Relaxed crystal structures

MgWPt6 (Fm-3m), relaxed in r2SCAN:
{"group": "Fm-3m", "cell": {"a": 7.855}, "sites": [["Mg", "4a", 0, 0, 0], ["W", "4b", 0.5, 0.5, 0.5], ["Pt", "24d", 0, 0.25, 0.25]]}

WPt2 (Immm), relaxed in r2SCAN:
{"group": "Immm", "cell": {"a": 2.773, "b": 8.3, "c": 3.954}, "sites": [["W", "2a", 0, 0, 0], ["Pt", "4g", 0, 0.3369, 0]]}

MgPtSi (Pnma), relaxed in r2SCAN:
{"group": "Pnma", "cell": {"a": 6.537, "b": 4.076, "c": 7.207}, "sites": [["Mg", "4c", 0.0066, 0.25, 0.6819], ["Pt", "4c", 0.1755, 0.25, 0.0666], ["Si", "4c", 0.799, 0.25, 0.1185]]}

MgWRh6 (Fm-3m), relaxed in r2SCAN:
{"group": "Fm-3m", "cell": {"a": 7.664}, "sites": [["Mg", "4a", 0, 0, 0], ["W", "4b", 0.5, 0.5, 0.5], ["Rh", "24d", 0, 0.25, 0.25]]}

WRu8Pt (Amm2), relaxed in r2SCAN:
{"group": "Amm2", "cell": {"a": 4.316, "b": 13.662, "c": 4.7}, "sites": [["W", "2a", 0, 0, 0], ["Pt", "2b", 0.5, 0, 0.3432], ["Ru", "4d", 0, 0.2033, 0.0124], ["Ru", "4d", 0, 0.3985, 0.0019], ["Ru", "4e", 0.5, 0.2001, 0.3419], ["Ru", "4e", 0.5, 0.3958, 0.3382]]}

MgWRu8 (Amm2), relaxed in r2SCAN:
{"group": "Amm2", "cell": {"a": 4.335, "b": 13.745, "c": 4.686}, "sites": [["W", "2a", 0, 0, 0], ["Mg", "2b", 0.5, 0, 0.3702], ["Ru", "4d", 0, 0.2032, 0.0191], ["Ru", "4d", 0, 0.3995, -0.0014], ["Ru", "4e", 0.5, 0.202, 0.3485], ["Ru", "4e", 0.5, 0.3955, 0.3558]]}

TiWRu8 (Amm2), no spin, relaxed in r2SCAN:
{"group": "Amm2", "cell": {"a": 4.339, "b": 13.786, "c": 4.675}, "sites": [["W", "2a", 0, 0, 0], ["Ti", "2b", 0.5, 0, 0.4101], ["Ru", "4d", 0, 0.2022, 0.0262], ["Ru", "4d", 0, 0.3968, 0.0046], ["Ru", "4e", 0.5, 0.2025, 0.3547], ["Ru", "4e", 0.5, 0.3965, 0.3686]]}

WCr6Pt (Pm-3), relaxed in r2SCAN:
{"group": "Pm-3", "cell": {"a": 4.804}, "sites": [["W", "1a", 0, 0, 0], ["Pt", "1b", 0.5, 0.5, 0.5], ["Cr", "6f", 0.2441, 0, 0.5]]}

WCr6Pt (Pm-3), no spin, relaxed in r2SCAN:
{"group": "Pm-3", "cell": {"a": 4.654}, "sites": [["W", "1a", 0, 0, 0], ["Pt", "1b", 0.5, 0.5, 0.5], ["Cr", "6f", 0.2475, 0, 0.5]]}

WRu8Pt (Amm2), relaxed in r2SCAN:
{"group": "Amm2", "cell": {"a": 4.316, "b": 2.718, "c": 23.648}, "sites": [["W", "2a", 0, 0, 0.001], ["Ru", "2a", 0, 0, 0.1992], ["Ru", "2a", 0, 0, 0.3952], ["Ru", "2a", 0, 0, 0.6002], ["Ru", "2a", 0, 0, 0.7969], ["Ru", "2b", 0.5, 0, 0.0683], ["Ru", "2b", 0.5, 0, 0.2654], ["Pt", "2b", 0.5, 0, 0.4642], ["Ru", "2b", 0.5, 0, 0.6649], ["Ru", "2b", 0.5, 0, 0.8619]]}

MgPt (P213), relaxed in r2SCAN:
{"group": "P2_13", "cell": {"a": 5.043}, "sites": [["Pt", "4a", 0.147, 0.147, 0.147], ["Mg", "4a", 0.8444, 0.8444, 0.8444]]}

MgPt (P4/mmm), no spin, relaxed in r2SCAN:
{"group": "P4/mmm", "cell": {"a": 2.975, "c": 3.492}, "sites": [["Pt", "1a", 0, 0, 0], ["Mg", "1d", 0.5, 0.5, 0.5]]}
